Relaxed structures from a DFT study of an O vacancy near the interface of monoclinic HfO2(001) on amorphous SiO2

They can include metastable forms and reference structures, such as a clean host or a free molecule. Learned potentials proposed many of the starting structures, and made any amorphous part.

A periodic cell (Hf50O177Si39, charge -2), relaxed in r2SCAN:
266
Lattice="11.4649 0 0 0.1224 11.5557 0 0 0 26.6217" pbc="T T T"
O 10.524 1.85 0.096
O 0.539 4.064 0.09
O 1.042 6.672 0.097
O 3.459 11.304 0.096
O 2.955 8.555 0.153
O 7.944 8.86 0.157
O 6.138 4.169 0.26
O 2.785 2.303 0.497
O 9.672 5.293 0.526
O 0.648 9.274 0.498
O 7.468 0.244 0.63
Hf 5.697 11.395 0.696
Hf 10.01 9.003 0.972
Hf 3.978 6.928 1.127
Hf 0.796 2.265 1.25
Hf 7.765 4.497 1.189
Hf 9.142 0.805 1.406
Hf 4.752 3.233 1.413
Hf 2.366 10.098 1.549
Hf 0.148 5.618 1.614
O 1.205 0.339 1.783
O 8.323 2.696 1.791
O 3.734 4.989 1.828
Hf 6.858 7.957 1.799
O 5.827 9.684 1.883
O 10.63 7.364 2.007
O 5.469 1.45 2.361
O 7.789 6.131 2.397
O 10.164 10.741 2.4
O 0.935 3.782 2.565
O 3.175 8.437 2.589
O 10.815 1.779 2.744
O 8.69 8.754 2.666
O 6.324 4.029 2.794
O 3.86 10.957 2.792
O 1.637 6.272 2.884
O 5.313 7.246 2.963
O 3.523 2.851 3.205
O 10.313 5.12 3.249
O 8.134 0.569 3.276
O 1.198 9.768 3.281
Hf 0.201 0.031 3.657
Hf 7.155 2.328 3.683
Hf 2.652 4.653 3.7
Hf 9.36 6.992 3.721
Hf 4.789 9.331 3.711
Hf 3.978 1.066 4.011
Hf 6.351 5.809 4.148
Hf 1.705 7.943 4.13
Hf 8.682 10.316 4.08
Hf 10.863 3.396 4.153
O 1.946 0.795 4.412
O 6.64 9.984 4.423
O 8.871 3.011 4.518
O 4.318 5.335 4.557
O 11.183 7.577 4.576
O 5.862 1.301 5.019
O 1.334 3.642 5.118
O 3.646 8.232 5.148
O 10.547 10.582 5.053
O 8.327 5.81 5.181
O 11.162 1.47 5.349
O 4.363 10.707 5.333
O 6.605 3.752 5.378
O 2.04 6.097 5.448
O 8.976 8.471 5.387
O 3.604 2.05 5.9
O 1.359 8.987 5.929
O 8.266 11.313 5.915
O 10.522 4.33 6.004
O 5.932 6.603 6.027
Hf 1.597 1.743 6.271
Hf 8.472 4.057 6.34
Hf 10.844 8.604 6.34
Hf 6.274 10.957 6.257
Hf 3.921 6.334 6.361
Hf 9.903 0.416 6.694
Hf 5.328 2.75 6.696
Hf 7.7 7.352 6.67
Hf 3.109 9.644 6.724
Hf 0.779 5.05 6.784
O 2.148 11.448 7.049
O 6.706 9.125 7.076
O 8.981 2.219 7.153
O 4.383 4.526 7.178
O 11.321 6.84 7.25
O 6.213 1.044 7.649
O 1.661 3.345 7.732
O 10.881 10.285 7.65
O 8.578 5.654 7.793
O 3.995 7.959 7.765
O 4.781 10.52 7.921
O 0.102 1.288 7.958
O 7.014 3.622 8
O 9.352 8.191 8.027
O 2.451 5.907 8.06
O 8.813 0.064 8.519
O 4.276 2.412 8.548
O 2.001 9.292 8.507
O 11.156 4.699 8.652
O 6.636 7.014 8.654
Hf 7.916 1.864 8.887
Hf 5.676 8.788 8.903
Hf 1.088 11.105 8.861
Hf 3.327 4.194 8.972
Hf 10.222 6.508 9.045
Hf 4.711 0.583 9.265
Hf 9.383 9.82 9.331
Hf 0.164 2.884 9.368
Hf 7.107 5.211 9.404
Hf 2.491 7.548 9.432
O 2.713 0.227 9.681
O 7.397 9.509 9.725
O 9.64 2.421 9.889
O 5.1 4.878 9.873
O 0.525 7.109 9.92
O 6.59 0.82 10.248
O 11.257 10.108 10.206
O 2.023 3.152 10.322
O 8.955 5.382 10.428
O 4.42 7.716 10.392
O 0.465 0.974 10.547
O 7.332 3.283 10.533
O 5.14 10.211 10.502
O 2.821 5.582 10.642
O 9.683 7.908 10.736
O 4.323 1.599 11.082
O 2.106 8.849 11.106
O 8.965 10.948 11.133
O 11.254 3.86 11.276
Hf 2.32 1.19 11.52
O 6.712 6.127 11.534
Hf 9.213 3.629 11.582
Hf 4.712 5.917 11.61
Hf 7.061 10.441 11.582
Hf 0.115 8.254 11.692
Hf 6.137 2.185 11.775
Hf 10.746 11.525 11.816
Hf 3.848 9.46 11.881
Hf 1.562 4.571 12.023
Hf 8.422 7.021 12.357
O 7.548 8.755 12.387
O 3.036 11.138 12.384
O 5.01 3.831 12.49
O 1.461 6.886 12.567
O 11.005 9.836 12.721
O 9.641 1.634 12.809
O 7.202 0.656 12.878
O 2.538 2.87 12.858
O 7.607 3.064 13.049
O 4.002 7.736 13.02
O 0.688 0.649 13.148
O 9.367 4.915 13.116
O 5.468 10.48 13.083
O 10.489 7.065 13.174
O 3.296 5.398 13.264
Si 4.002 3.074 13.536
O 4.768 1.567 13.632
Si 8.245 1.693 13.637
Si 2.716 6.885 13.578
O 0.502 4.783 13.671
Si 10.607 5.58 13.936
Si 5.029 0.013 14.234
O 1.594 9.803 14.266
O 8.082 6.924 14.366
Si 0.827 11.271 14.451
O 3.9 3.53 15.042
O 2.29 7.378 15.072
O 3.943 10.97 15.094
O 10.793 11.02 15.078
O 8.192 1.666 15.268
O 6.133 0.215 15.394
O 10.438 5.404 15.549
Si 1.588 8.768 15.525
O 8.933 9.13 15.579
O 1.536 0.395 15.697
Si 8.22 7.663 15.766
O 11.498 8.607 15.922
Si 10.346 9.762 16.006
Si 6.885 1.362 16.224
Si 2.896 11.085 16.298
O 5.983 2.711 16.444
O 6.76 7.84 16.427
Si 4.595 3.565 16.48
O 2.405 9.572 16.692
O 4.778 5.135 16.808
O 9.028 6.904 16.989
Si 10.262 5.87 17.079
O 3.497 2.944 17.483
O 10.273 10.291 17.52
O 3.41 0.285 17.568
O 0.141 6.605 17.611
O 7.223 0.764 17.692
O 4.558 7.702 17.652
Si 6.069 8.312 17.789
Si 4.191 6.141 17.938
O 6.304 9.901 17.872
O 2.608 5.984 18.117
O 10.028 4.689 18.214
Si 3.069 1.665 18.354
O 1.496 1.679 18.691
Si 7.04 11.074 18.711
Si 1.206 6.38 18.796
Si 10.08 10.561 19.085
O 6.621 7.71 19.205
O 4.947 5.678 19.288
O 8.476 10.658 19.363
O 10.735 0.365 19.469
O 3.985 1.733 19.666
Si 10.71 4.383 19.687
O 0.655 5.186 19.737
O 1.371 7.721 19.664
Si 0.387 1.46 19.858
O 10.772 9.371 19.949
O 5.971 11.401 19.875
O 11.025 2.833 19.981
Si 6.115 6.45 20.089
O 7.367 5.479 20.331
Si 0.76 8.924 20.532
O 1.837 10.147 20.461
Si 4.837 0.814 20.678
O 9.78 4.86 20.92
O 1.196 1.015 21.21
O 3.701 0.018 21.55
O 5.842 1.772 21.481
O 5.445 6.843 21.518
Si 8.321 5.045 21.567
Si 2.22 11.255 21.602
O 5.171 4.225 22.016
O 0.606 8.491 22.084
O 7.722 3.637 22.16
Si 6.22 3.04 22.392
Si 5.034 5.729 22.63
O 8.325 6.236 22.681
O 1.77 10.62 23.035
O 3.593 5.935 23.263
Si 0.814 9.336 23.46
O 6.056 2.467 23.899
O 6.072 5.794 23.858
Si 7.439 6.607 24.02
O 10.844 9.83 23.981
O 10.15 0.715 24.332
O 7.14 8.16 24.284
O 11.369 2.984 24.421
O 1.782 4.795 24.498
O 8.328 10.379 24.522
O 3.548 1.427 24.599
O 1.442 8.415 24.619
Si 3.305 5.244 24.727
O 10.725 5.469 24.747
Si 9.847 10.771 24.827
Si 4.822 2.425 24.932
O 4.171 3.888 24.944
Si 0.387 4.38 25.115
Si 11.14 1.612 25.209
O 8.189 5.965 25.296
Si 7.299 9.402 25.348
O 1.149 1 25.645
O 5.967 10.229 25.699
Si 9.725 6.206 25.784
O 3.658 6.209 25.919
Si 2.768 1.078 25.99
O 10.093 7.743 25.963
Si 1.465 8.138 26.226
O 5.239 1.816 26.386
O 10.026 10.784 26.436

A periodic cell (Hf50O177Si39, charge -2), relaxed in r2SCAN:
266
Lattice="11.4649 0 0 0.1224 11.5557 0 0 0 26.6217" pbc="T T T"
O 10.474 1.842 0.088
O 0.493 4.058 0.078
O 1.007 6.665 0.078
O 2.888 8.553 0.136
O 7.875 8.809 0.118
O 3.4 11.27 0.071
O 6.023 4.034 0.2
O 2.735 2.277 0.487
O 0.589 9.269 0.518
O 7.441 0.245 0.601
O 9.604 5.328 0.575
Hf 5.665 11.348 0.681
Hf 3.913 6.878 1.017
Hf 9.943 9.024 0.983
Hf 7.564 4.67 1.14
Hf 0.753 2.235 1.231
Hf 9.06 0.871 1.41
Hf 4.669 3.167 1.381
Hf 2.378 10.068 1.547
Hf 0.133 5.607 1.594
Hf 6.758 7.779 1.611
O 1.17 0.309 1.774
O 8.238 2.752 1.806
O 3.683 4.962 1.818
O 5.807 9.701 1.834
O 10.623 7.381 2.003
O 5.442 1.441 2.358
O 10.112 10.74 2.383
O 0.922 3.767 2.543
O 7.878 6.124 2.627
O 3.262 8.347 2.586
O 10.795 1.775 2.745
O 8.62 8.707 2.733
O 6.208 4.037 2.775
O 3.824 10.971 2.769
O 1.612 6.272 2.873
O 3.483 2.833 3.22
O 8.107 0.582 3.28
O 10.392 5.16 3.301
O 1.226 9.742 3.278
O 5.838 7.53 3.423
Hf 0.197 0.009 3.635
Hf 7.152 2.357 3.624
Hf 2.639 4.645 3.663
Hf 9.473 7.005 3.712
Hf 4.86 9.344 3.667
Hf 3.978 1.049 4.007
Hf 10.868 3.389 4.146
Hf 1.768 7.936 4.129
Hf 8.665 10.313 4.057
Hf 6.334 5.673 4.151
O 1.927 0.785 4.413
O 6.659 10.016 4.447
O 8.861 3.063 4.512
O 4.325 5.384 4.509
O 11.236 7.587 4.587
O 5.867 1.328 5.025
O 10.542 10.555 5.041
O 1.312 3.648 5.114
O 8.238 5.936 5.189
O 3.66 8.252 5.157
O 11.144 1.471 5.34
O 4.378 10.727 5.327
O 6.601 3.794 5.366
O 2.067 6.098 5.438
O 8.944 8.407 5.391
O 3.596 2.055 5.903
O 1.372 8.995 5.934
O 8.279 11.313 5.923
O 10.507 4.372 6
O 5.963 6.63 6.04
Hf 1.592 1.748 6.259
Hf 8.487 4.073 6.333
Hf 10.857 8.628 6.329
Hf 6.283 10.973 6.257
Hf 3.943 6.369 6.358
Hf 9.902 0.422 6.685
Hf 5.323 2.75 6.684
Hf 3.126 9.662 6.712
Hf 0.788 5.07 6.774
Hf 7.709 7.351 6.781
O 2.15 11.458 7.044
O 8.973 2.24 7.133
O 4.382 4.541 7.15
O 6.723 9.14 7.109
O 11.318 6.86 7.244
O 10.886 10.295 7.647
O 6.22 1.061 7.653
O 1.665 3.365 7.721
O 8.587 5.66 7.809
O 4.013 7.973 7.772
O 4.786 10.537 7.925
O 0.107 1.304 7.951
O 7.022 3.642 7.988
O 9.358 8.203 8.047
O 2.457 5.931 8.053
O 8.828 0.088 8.524
O 4.286 2.433 8.539
O 2.017 9.308 8.509
O 11.171 4.718 8.648
O 6.66 7.037 8.692
Hf 7.918 1.882 8.882
Hf 5.676 8.818 8.92
Hf 1.099 11.119 8.854
Hf 3.332 4.213 8.959
Hf 10.243 6.522 9.061
Hf 4.719 0.603 9.265
Hf 9.392 9.845 9.338
Hf 0.175 2.898 9.36
Hf 7.117 5.211 9.424
Hf 2.505 7.566 9.432
O 2.72 0.248 9.674
O 7.407 9.528 9.735
O 9.645 2.448 9.873
O 5.106 4.896 9.866
O 0.54 7.123 9.923
O 6.602 0.834 10.249
O 11.267 10.125 10.205
O 2.036 3.168 10.31
O 8.97 5.395 10.438
O 4.43 7.734 10.4
O 0.471 0.991 10.544
O 7.336 3.298 10.53
O 5.147 10.231 10.508
O 2.832 5.596 10.639
O 9.7 7.917 10.748
O 4.331 1.617 11.076
O 2.115 8.86 11.111
O 8.976 10.96 11.14
O 11.265 3.867 11.274
Hf 2.328 1.204 11.514
O 6.721 6.126 11.54
Hf 9.226 3.633 11.582
Hf 4.718 5.927 11.613
Hf 7.073 10.448 11.592
Hf 0.127 8.262 11.701
Hf 6.146 2.192 11.778
Hf 10.761 11.536 11.818
Hf 3.857 9.47 11.888
Hf 1.571 4.584 12.019
Hf 8.436 7.023 12.359
O 7.556 8.758 12.387
O 3.046 11.153 12.377
O 5.02 3.841 12.494
O 1.473 6.891 12.569
O 11.018 9.846 12.722
O 9.651 1.645 12.809
O 2.546 2.88 12.848
O 7.213 0.663 12.882
O 7.616 3.071 13.05
O 4.01 7.742 13.025
O 0.699 0.658 13.149
O 9.379 4.92 13.114
O 5.477 10.486 13.087
O 10.502 7.07 13.184
O 3.306 5.404 13.269
Si 4.007 3.081 13.533
O 4.779 1.575 13.622
Si 8.255 1.702 13.639
Si 2.725 6.891 13.584
O 0.514 4.789 13.672
Si 10.617 5.581 13.94
Si 5.036 0.023 14.233
O 1.602 9.809 14.269
O 8.096 6.924 14.366
Si 0.835 11.278 14.453
O 3.886 3.51 15.046
O 2.295 7.385 15.077
O 3.945 10.984 15.088
O 10.798 11.029 15.074
O 8.2 1.672 15.27
O 6.138 0.225 15.393
Si 1.597 8.777 15.531
O 10.437 5.389 15.551
O 8.94 9.136 15.571
O 1.54 0.401 15.701
Si 8.236 7.665 15.765
O 11.507 8.623 15.934
Si 10.349 9.774 16.005
Si 6.89 1.371 16.225
Si 2.905 11.095 16.299
O 5.99 2.721 16.437
O 6.775 7.827 16.426
Si 4.596 3.568 16.476
O 2.42 9.581 16.692
O 4.771 5.144 16.775
O 9.056 6.92 16.987
Si 10.277 5.869 17.08
O 3.514 2.954 17.499
O 10.263 10.312 17.514
O 3.425 0.297 17.564
O 0.175 6.583 17.589
O 7.219 0.771 17.694
O 4.574 7.7 17.658
Si 6.088 8.305 17.788
Si 4.21 6.136 17.932
O 6.325 9.893 17.86
O 2.632 5.973 18.146
O 10.027 4.706 18.231
Si 3.08 1.67 18.361
O 1.504 1.678 18.688
Si 7.041 11.073 18.707
Si 1.219 6.379 18.795
Si 10.078 10.572 19.082
O 6.646 7.701 19.201
O 4.998 5.648 19.254
O 8.476 10.671 19.367
O 10.739 0.371 19.469
O 1.374 7.735 19.64
O 3.986 1.729 19.678
Si 10.714 4.391 19.701
O 0.653 5.203 19.751
Si 0.395 1.464 19.855
O 10.769 9.374 19.934
O 5.955 11.381 19.861
O 11.037 2.84 19.972
Si 6.142 6.434 20.076
O 7.394 5.47 20.343
Si 0.758 8.929 20.517
O 1.83 10.155 20.453
Si 4.835 0.795 20.68
O 9.789 4.841 20.95
O 1.201 1.022 21.209
O 5.858 1.734 21.483
O 5.443 6.82 21.493
O 3.697 0.004 21.552
Si 8.325 5.018 21.589
Si 2.214 11.255 21.602
O 5.175 4.195 21.967
O 0.602 8.483 22.065
O 7.717 3.608 22.17
Si 6.211 3.014 22.387
Si 5.011 5.694 22.584
O 8.312 6.194 22.718
O 1.747 10.616 23.028
O 3.546 5.879 23.167
Si 0.779 9.336 23.44
O 6.024 5.761 23.837
O 6.003 2.461 23.894
O 10.798 9.832 23.922
Si 7.39 6.572 24.027
O 10.102 0.707 24.323
O 7.086 8.128 24.262
O 11.331 2.975 24.412
O 1.698 4.846 24.471
O 8.289 10.351 24.48
O 3.47 1.407 24.558
Si 3.245 5.232 24.648
O 1.376 8.421 24.617
O 10.634 5.447 24.767
Si 9.805 10.753 24.799
Si 4.75 2.403 24.907
O 4.069 3.858 24.884
Si 0.325 4.379 25.105
Si 11.091 1.603 25.201
O 8.112 5.953 25.34
Si 7.254 9.389 25.306
O 1.097 0.995 25.653
O 5.926 10.213 25.654
O 3.66 6.238 25.793
Si 9.663 6.207 25.815
Si 2.729 1.051 25.969
O 10.049 7.742 25.972
Si 1.389 8.15 26.224
O 5.129 1.752 26.349
O 9.979 10.743 26.403

A periodic cell (Hf50O177Si39), relaxed in r2SCAN:
266
Lattice="11.4649 0 0 0.1224 11.5557 0 0 0 26.6217" pbc="T T T"
O 10.494 1.881 0.115
O 0.52 4.111 0.128
O 2.887 8.629 0.103
O 8.001 8.883 0.125
O 3.408 11.292 0.066
O 1.238 6.75 0.242
O 6.138 3.842 0.255
O 2.764 2.293 0.513
O 0.6 9.337 0.506
O 9.593 5.368 0.554
O 7.428 0.217 0.675
O 6.483 6.381 0.736
Hf 5.663 11.319 0.668
Hf 10.004 9.072 0.978
Hf 3.164 6.722 1.131
Hf 7.561 4.706 1.193
Hf 0.769 2.233 1.251
Hf 9.069 0.888 1.428
Hf 4.689 3.113 1.365
Hf 2.407 10.115 1.547
Hf 11.471 5.562 1.636
Hf 6.958 7.904 1.745
O 1.198 0.319 1.794
O 8.274 2.756 1.84
O 3.632 4.881 1.792
O 5.76 9.581 1.798
O 10.64 7.383 2.031
O 5.458 1.446 2.377
O 10.117 10.728 2.407
O 0.876 3.783 2.583
O 3.258 8.322 2.561
O 8.637 8.683 2.733
O 10.813 1.748 2.76
O 6.25 4.1 2.801
O 1.702 6.268 2.759
O 3.879 10.946 2.762
O 3.493 2.816 3.248
O 8.134 0.594 3.311
O 10.31 5.131 3.279
O 1.248 9.733 3.273
O 5.784 7.481 3.384
Hf 7.157 2.358 3.642
Hf 0.212 0 3.664
Hf 2.626 4.58 3.723
Hf 4.854 9.314 3.706
Hf 9.463 6.982 3.751
Hf 3.991 1.032 4.04
Hf 8.679 10.334 4.092
Hf 10.856 3.339 4.189
Hf 6.333 5.674 4.197
Hf 1.754 7.941 4.161
O 1.942 0.758 4.427
O 6.662 9.992 4.415
O 8.861 3.037 4.536
O 4.3 5.366 4.502
O 11.239 7.554 4.591
O 5.874 1.317 5.029
O 1.313 3.622 5.128
O 3.644 8.243 5.147
O 10.553 10.549 5.054
O 8.228 5.928 5.152
O 11.152 1.466 5.348
O 4.387 10.707 5.33
O 6.605 3.782 5.381
O 2.042 6.078 5.407
O 8.951 8.391 5.384
O 3.602 2.034 5.914
O 1.366 8.983 5.928
O 8.279 11.291 5.924
O 10.5 4.378 5.987
O 5.948 6.635 6.048
Hf 1.6 1.724 6.296
Hf 6.28 10.96 6.28
Hf 8.481 4.048 6.365
Hf 3.924 6.346 6.372
Hf 10.85 8.614 6.357
Hf 9.905 0.411 6.72
Hf 5.328 2.737 6.711
Hf 3.123 9.649 6.741
Hf 0.777 5.056 6.803
Hf 7.701 7.346 6.805
O 8.979 2.229 7.145
O 4.379 4.529 7.144
O 6.722 9.13 7.1
O 2.153 11.438 7.052
O 11.322 6.853 7.249
O 6.217 1.035 7.653
O 1.659 3.343 7.725
O 10.884 10.272 7.652
O 8.577 5.646 7.793
O 4.007 7.953 7.764
O 4.783 10.518 7.926
O 0.106 1.279 7.955
O 7.019 3.617 7.999
O 2.45 5.911 8.04
O 9.354 8.188 8.039
O 8.826 0.073 8.523
O 4.287 2.423 8.543
O 2.01 9.289 8.506
O 11.161 4.702 8.64
O 6.665 7.03 8.69
Hf 7.916 1.866 8.912
Hf 5.668 8.806 8.941
Hf 1.096 11.102 8.883
Hf 3.329 4.2 8.977
Hf 10.234 6.51 9.082
Hf 4.708 0.591 9.286
Hf 0.168 2.883 9.381
Hf 7.106 5.2 9.447
Hf 9.383 9.824 9.363
Hf 2.498 7.55 9.455
O 2.713 0.24 9.676
O 7.395 9.527 9.728
O 9.641 2.427 9.879
O 5.099 4.883 9.864
O 0.535 7.097 9.927
O 11.265 10.118 10.209
O 6.594 0.83 10.254
O 2.032 3.164 10.31
O 8.969 5.379 10.424
O 4.432 7.726 10.393
O 0.466 0.982 10.549
O 7.338 3.286 10.542
O 5.138 10.224 10.511
O 2.832 5.593 10.637
O 9.692 7.917 10.727
O 4.322 1.607 11.077
O 2.115 8.842 11.107
O 8.969 10.951 11.138
O 11.259 3.853 11.27
Hf 2.318 1.198 11.536
O 6.715 6.106 11.521
Hf 9.22 3.616 11.603
Hf 4.71 5.912 11.633
Hf 7.063 10.449 11.605
Hf 0.119 8.252 11.711
Hf 6.135 2.185 11.798
Hf 10.753 11.531 11.834
Hf 3.858 9.46 11.903
Hf 1.562 4.58 12.035
Hf 8.417 7.016 12.373
O 7.534 8.748 12.37
O 3.034 11.137 12.366
O 5.009 3.84 12.491
O 1.467 6.879 12.571
O 11 9.832 12.715
O 9.641 1.647 12.806
O 7.212 0.658 12.883
O 2.54 2.877 12.853
O 4.012 7.71 13.009
O 0.698 0.652 13.146
O 7.609 3.064 13.057
O 9.365 4.921 13.107
O 5.466 10.49 13.088
O 10.486 7.065 13.164
O 3.291 5.389 13.272
Si 4 3.083 13.547
O 4.774 1.575 13.617
Si 2.718 6.88 13.592
Si 8.249 1.695 13.655
O 0.491 4.779 13.663
Si 10.602 5.583 13.939
Si 5.03 0.024 14.246
O 1.598 9.812 14.26
O 8.062 6.915 14.35
Si 0.833 11.281 14.462
O 3.891 3.518 15.053
O 2.295 7.391 15.073
O 3.932 10.986 15.086
O 10.788 11.027 15.053
O 8.199 1.666 15.279
O 6.136 0.229 15.395
O 10.429 5.417 15.541
Si 1.589 8.782 15.529
O 8.933 9.118 15.527
O 1.533 0.406 15.704
Si 8.199 7.667 15.752
O 11.496 8.621 15.91
Si 10.332 9.766 15.981
Si 6.886 1.371 16.24
Si 2.899 11.099 16.306
O 5.99 2.724 16.438
O 6.736 7.861 16.39
Si 4.6 3.575 16.489
O 2.406 9.585 16.692
O 4.777 5.151 16.787
O 8.995 6.902 16.972
Si 10.236 5.877 17.074
O 3.511 2.96 17.501
O 10.224 10.302 17.486
O 3.425 0.302 17.563
O 0.1 6.629 17.613
O 4.539 7.711 17.628
O 7.21 0.767 17.703
Si 6.052 8.311 17.767
Si 4.16 6.152 17.909
O 6.297 9.897 17.865
O 2.574 5.991 18.054
O 10.01 4.677 18.183
Si 3.071 1.676 18.359
O 1.493 1.676 18.674
Si 7.028 11.067 18.713
Si 1.187 6.375 18.771
Si 10.061 10.557 19.057
O 6.611 7.678 19.168
O 4.883 5.684 19.276
O 10.734 0.349 19.442
O 8.463 10.653 19.364
Si 10.7 4.366 19.65
O 3.97 1.73 19.681
O 0.646 5.168 19.702
O 1.375 7.701 19.659
Si 0.377 1.452 19.831
O 10.764 9.354 19.892
O 5.951 11.384 19.874
O 11.008 2.819 19.954
Si 6.088 6.425 20.048
O 7.317 5.415 20.273
O 1.825 10.135 20.449
Si 0.744 8.916 20.492
Si 4.823 0.798 20.677
O 9.76 4.845 20.876
O 1.18 1.008 21.191
O 5.837 1.751 21.482
Si 8.296 5.024 21.5
O 5.45 6.822 21.496
O 3.686 0.006 21.555
Si 2.204 11.252 21.58
O 5.164 4.204 22.041
O 0.549 8.496 22.05
O 7.715 3.633 22.157
Si 6.221 3.017 22.383
Si 5.047 5.721 22.614
O 8.3 6.256 22.575
O 1.734 10.62 23.02
O 3.611 5.92 23.277
Si 0.755 9.354 23.404
O 6.083 5.825 23.849
O 6.048 2.428 23.894
Si 7.464 6.626 23.93
O 10.799 9.853 23.96
O 7.188 8.178 24.248
O 10.135 0.754 24.331
O 11.352 3.015 24.446
O 8.3 10.447 24.505
O 3.466 1.464 24.55
O 1.823 4.772 24.559
O 1.347 8.407 24.583
Si 3.353 5.222 24.728
O 10.808 5.533 24.808
Si 9.826 10.812 24.809
Si 4.803 2.384 24.901
O 4.207 3.873 24.995
Si 0.409 4.386 25.133
Si 11.11 1.641 25.222
O 8.265 5.996 25.174
Si 7.326 9.414 25.304
O 1.114 1.046 25.701
O 5.96 10.162 25.692
Si 9.73 6.242 25.775
O 3.678 6.203 25.933
Si 2.756 1.088 25.967
O 10.217 7.744 26.019
Si 1.381 8.256 26.179
O 5.125 1.666 26.339
O 10.003 10.806 26.422
